Relaxed point defects in Sc6GeSe5 (C2/m)

Each is one defect in a periodic cell, named by the atoms that it adds and removes. Nearby atoms may have rearranged, and its site needn't be the most stable one. Unless it was free, the lattice is the bulk crystal's, which may come from another functional.

One Sc vacancy (Ge4Sc23Se20), relaxed in r2SCAN:
47
Lattice="-5.5867 -5.812 6.3284 -5.5867 5.812 6.3284 8.9309 0 -25.3116" pbc="T T T"
Sc 5.652 -1.848 -20.523
Sc 5.652 1.848 -20.523
Se 3.356 -1.939 -18.984
Se 3.356 1.939 -18.984
Sc 4.538 0 -17.446
Se 2.217 -3.819 -15.831
Se 2.237 0 -15.81
Se 2.217 3.819 -15.831
Sc 3.393 -1.914 -14.182
Sc -0.087 0 -14.174
Sc 3.393 1.914 -14.182
Se 1.103 -1.938 -12.652
Ge 4.457 0 -12.665
Se 1.103 1.938 -12.652
Ge -2.24 0 -12.643
Sc -1.179 -1.86 -11.081
Sc 2.315 0 -11.126
Sc -1.179 1.86 -11.081
Se 0.004 -3.846 -9.494
Se 0.033 0 -9.514
Se 0.004 3.846 -9.494
Sc 1.124 -1.848 -7.855
Sc 1.124 1.848 -7.855
Ge -4.43 0 -6.356
Se -1.118 -1.938 -6.321
Ge 2.234 0 -6.331
Se -1.118 1.938 -6.321
Sc -3.393 -1.857 -4.82
Sc 0.065 0 -4.836
Sc -3.393 1.857 -4.82
Se -2.241 -3.835 -3.159
Se -2.239 0 -3.163
Se -2.241 3.835 -3.159
Sc -1.078 -1.858 -1.526
Sc -4.567 0 -1.532
Sc -1.078 1.858 -1.526
Se -3.353 -1.93 0.001
Se -3.353 1.93 0.001
Sc -5.631 -1.866 1.53
Sc -5.631 1.866 1.53
Sc -2.13 0 1.579
Se -4.476 -3.848 3.167
Se -4.471 0 3.17
Se -4.476 3.848 3.167
Sc -6.791 0 4.802
Sc -7.864 -1.864 7.861
Sc -7.864 1.864 7.861

One Se vacancy (Ge4Sc24Se19), relaxed in r2SCAN:
47
Lattice="-5.5867 -5.812 6.3284 -5.5867 5.812 6.3284 8.9309 0 -25.3116" pbc="T T T"
Sc 5.614 -1.848 -20.512
Sc 5.603 1.886 -20.529
Ge 3.334 -5.794 -18.953
Se 3.343 -1.94 -18.966
Se 3.367 1.936 -18.99
Sc 4.562 -0.01 -17.461
Se 2.228 -0.032 -15.819
Se 2.228 3.835 -15.819
Sc 3.383 -1.883 -14.191
Sc -0.107 -0.01 -14.178
Sc 3.35 1.869 -14.189
Ge 1.121 -5.794 -12.685
Se 1.113 -1.94 -12.672
Ge 4.449 -0.01 -12.671
Se 1.089 1.936 -12.648
Sc -1.159 -1.848 -11.127
Sc 2.285 -0.012 -11.125
Sc -1.147 1.886 -11.109
Se -0.011 -3.839 -9.492
Se -0.002 0.011 -9.479
Se -0.019 3.832 -9.475
Sc 1.166 -1.863 -7.861
Sc -2.307 -0.007 -7.894
Sc 1.165 1.861 -7.837
Se -1.138 -1.927 -6.341
Se -1.12 1.931 -6.345
Sc -3.431 -1.846 -4.794
Sc 0.07 -0.002 -4.796
Sc -3.393 1.865 -4.817
Se -2.238 -3.837 -3.163
Se -2.238 0.007 -3.163
Se -2.238 3.835 -3.163
Sc -1.044 -1.846 -1.533
Sc -4.545 -0.002 -1.531
Sc -1.082 1.865 -1.51
Se -3.337 -1.927 0.014
Se -3.355 1.931 0.018
Sc -5.641 -1.863 1.534
Sc -5.64 1.861 1.51
Sc -2.169 -0.007 1.567
Se -4.457 3.832 3.149
Se -4.464 -3.839 3.166
Se -4.473 0.011 3.153
Sc -6.76 -0.012 4.798
Ge -8.925 -0.01 6.344
Sc -7.858 -1.883 7.864
Sc -7.825 1.869 7.862
